Relaxed structures from a DFT study of the reaction Br* + H* → HBr(g) (recombinative desorption) at two bonded surface atoms (Ge-Br and Ge-H) on otherwise H-covered Si(110)

They can include metastable forms and reference structures, such as a clean host or a free molecule. Learned potentials proposed many of the starting structures, and made any amorphous part.

A slab (BrGe2H23Si58), relaxed in r2SCAN+rVV10 with the first 24 atoms held:
84
Lattice="11.5311 0 0 0 10.8716 0 0 0 25" pbc="T T F"
H 0 0.499 6
H 3.844 0.499 6
H 7.687 0.499 6
H 1.922 3.578 6
H 5.766 3.578 6
H 9.609 3.578 6
H 0 5.934 6
H 3.844 5.934 6
H 7.687 5.934 6
H 1.922 9.014 6
H 5.766 9.014 6
H 9.609 9.014 6
Si 0 1.359 7.217
Si 3.844 1.359 7.217
Si 7.687 1.359 7.217
Si 1.922 2.718 7.217
Si 5.766 2.718 7.217
Si 9.609 2.718 7.217
Si 0 6.795 7.217
Si 3.844 6.795 7.217
Si 7.687 6.795 7.217
Si 1.922 8.154 7.217
Si 5.766 8.154 7.217
Si 9.609 8.154 7.217
Si 0 0.001 9.129
Si 3.845 0.002 9.131
Si 7.685 0.002 9.131
Si 1.924 4.077 9.13
Si 5.765 4.077 9.133
Si 9.606 4.077 9.128
Si -0.001 5.428 9.124
Si 3.844 5.435 9.131
Si 7.687 5.435 9.13
Si 1.922 9.515 9.127
Si 5.765 9.513 9.132
Si 9.609 9.517 9.126
Si 0 1.37 11.042
Si 9.607 2.723 11.05
Si 7.69 6.794 11.049
Si 11.528 6.784 11.04
Si 1.914 8.143 11.035
Si 5.766 8.148 11.049
Si 9.614 8.149 11.036
Si 3.844 1.361 11.053
Si 7.686 1.364 11.051
Si 1.924 2.722 11.053
Si 5.765 2.724 11.063
Si 3.842 6.793 11.052
Si 1.904 9.505 12.944
Si 9.624 9.513 12.946
Si 3.835 10.836 12.941
Si 0.001 0.014 12.956
Si 1.919 4.08 12.975
Si 5.768 4.117 12.972
Si 9.606 4.077 12.973
Si 11.528 5.439 12.97
Si 3.833 5.452 12.988
Si 7.699 5.455 12.984
Si 5.767 9.497 12.973
Si 7.694 10.852 12.952
Ge 3.78 1.309 14.906
Si 7.751 1.307 14.884
Si 11.524 1.366 14.879
Ge 5.79 2.636 14.856
Si 1.886 2.732 14.897
Si 9.613 2.712 14.887
Si 3.826 6.827 14.896
Si 7.707 6.829 14.893
Si 11.529 6.815 14.875
Si 5.766 8.145 14.897
Si 1.91 8.167 14.866
Si 9.62 8.173 14.865
H 7.728 0.443 16.1
H 11.526 0.487 16.088
H 1.893 3.598 16.113
H 9.599 3.574 16.106
H 11.526 5.945 16.09
H 3.774 5.967 16.111
H 7.765 5.97 16.107
H 5.767 9.039 16.095
H 1.895 9.055 16.069
H 9.633 9.058 16.07
H 3.807 0.42 16.158
Br 5.804 3.83 16.889

A slab (Ge2H22Si58), relaxed in r2SCAN+rVV10 with the first 24 atoms held:
82
Lattice="11.5311 0 0 0 10.8716 0 0 0 25" pbc="T T F"
H 0 0.499 6
H 3.844 0.499 6
H 7.687 0.499 6
H 1.922 3.578 6
H 5.766 3.578 6
H 9.609 3.578 6
H 0 5.934 6
H 3.844 5.934 6
H 7.687 5.934 6
H 1.922 9.014 6
H 5.766 9.014 6
H 9.609 9.014 6
Si 0 1.359 7.217
Si 3.844 1.359 7.217
Si 7.687 1.359 7.217
Si 1.922 2.718 7.217
Si 5.766 2.718 7.217
Si 9.609 2.718 7.217
Si 0 6.795 7.217
Si 3.844 6.795 7.217
Si 7.687 6.795 7.217
Si 1.922 8.154 7.217
Si 5.766 8.154 7.217
Si 9.609 8.154 7.217
Si 7.685 0.006 9.132
Si 1.924 4.081 9.124
Si 5.768 4.074 9.139
Si 9.611 4.078 9.129
Si 0.001 5.437 9.129
Si 3.849 5.435 9.13
Si 7.689 5.432 9.131
Si 1.919 9.514 9.129
Si 5.771 9.512 9.13
Si 9.6 9.512 9.133
Si 3.843 10.863 9.122
Si 11.526 10.869 9.13
Si 3.851 1.369 11.031
Si 11.528 1.364 11.043
Si 1.92 2.721 11.04
Si 3.852 6.798 11.047
Si 11.527 6.812 11.037
Si 5.779 8.146 11.043
Si 1.93 8.157 11.048
Si 7.686 1.362 11.053
Si 5.768 2.728 11.075
Si 9.606 2.724 11.05
Si 7.683 6.769 11.064
Si 9.599 8.154 11.056
Si 1.9 4.128 12.922
Si 3.877 10.835 12.945
Si 0.01 0.006 12.96
Si 7.701 0.027 12.985
Si 5.715 4.019 13.048
Si 9.603 4.073 12.978
Si 3.846 5.443 12.968
Si 7.656 5.402 12.998
Si 11.5 5.463 12.955
Si 1.923 9.519 12.969
Si 5.806 9.502 12.961
Si 9.611 9.522 12.971
Ge 4.058 1.731 14.528
Si 1.937 2.76 14.83
Si 0.046 1.374 14.866
Si 7.685 1.404 14.884
Si 9.642 2.693 14.879
Si 3.84 6.807 14.88
Si 7.687 6.796 14.892
Si 11.527 6.815 14.876
Si 5.767 8.143 14.878
Si 1.923 8.152 14.876
Si 9.603 8.151 14.878
Ge 5.915 3.018 15.344
H 1.995 3.629 16.043
H 0.082 0.512 16.086
H 7.771 0.493 16.069
H 9.654 3.578 16.085
H 0.004 5.929 16.08
H 3.833 5.94 16.096
H 7.703 5.948 16.122
H 1.927 9.038 16.082
H 5.757 9.039 16.076
H 9.597 9.019 16.094

A slab (Ge2H22Si58), relaxed in r2SCAN+rVV10 with the first 24 atoms held:
82
Lattice="11.5311 0 0 0 10.8716 0 0 0 25" pbc="T T F"
H 0 0.499 6
H 3.844 0.499 6
H 7.687 0.499 6
H 1.922 3.578 6
H 5.766 3.578 6
H 9.609 3.578 6
H 0 5.934 6
H 3.844 5.934 6
H 7.687 5.934 6
H 1.922 9.014 6
H 5.766 9.014 6
H 9.609 9.014 6
Si 0 1.359 7.217
Si 3.844 1.359 7.217
Si 7.687 1.359 7.217
Si 1.922 2.718 7.217
Si 5.766 2.718 7.217
Si 9.609 2.718 7.217
Si 0 6.795 7.217
Si 3.844 6.795 7.217
Si 7.687 6.795 7.217
Si 1.922 8.154 7.217
Si 5.766 8.154 7.217
Si 9.609 8.154 7.217
Si 3.841 0.003 9.139
Si 11.529 -0.001 9.129
Si 1.924 4.071 9.132
Si 5.766 4.086 9.122
Si 9.614 4.079 9.13
Si 0.01 5.437 9.133
Si 3.839 5.437 9.129
Si 7.69 5.435 9.129
Si 1.92 9.516 9.131
Si 5.76 9.513 9.13
Si 9.608 9.511 9.129
Si 7.685 10.867 9.124
Si 7.689 1.356 11.04
Si 5.758 2.708 11.031
Si 9.612 2.713 11.043
Si 3.83 6.802 11.043
Si 7.679 6.792 11.048
Si 9.613 8.137 11.037
Si 5.756 8.151 11.047
Si 3.842 1.35 11.075
Si 0.003 1.353 11.05
Si 1.923 2.715 11.053
Si 0.01 6.794 11.056
Si 1.926 8.18 11.065
Si 5.732 4.114 12.945
Si 7.71 10.82 12.921
Si 0.006 0.004 12.978
Si 3.894 0.059 13.049
Si 1.907 4.05 12.985
Si 9.599 4.07 12.96
Si 3.803 5.447 12.961
Si 7.686 5.43 12.969
Si 11.529 5.426 12.971
Si 1.953 9.547 12.997
Si 5.764 9.506 12.968
Si 9.64 9.485 12.955
Ge 5.549 2.345 14.528
Si 7.671 1.316 14.829
Si 11.498 1.384 14.879
Si 1.924 2.673 14.884
Si 9.562 2.703 14.866
Si 0.006 6.798 14.878
Si 3.842 6.805 14.878
Si 7.686 6.796 14.877
Si 5.769 8.141 14.88
Si 9.613 8.134 14.876
Si 1.923 8.153 14.891
Ge 3.693 1.059 15.345
H 7.614 0.448 16.042
H 11.486 0.5 16.086
H 1.837 3.585 16.07
H 9.526 3.564 16.086
H 0.013 5.93 16.094
H 3.853 5.909 16.076
H 7.682 5.91 16.082
H 1.907 9.001 16.121
H 5.776 9.008 16.097
H 9.605 9.019 16.08
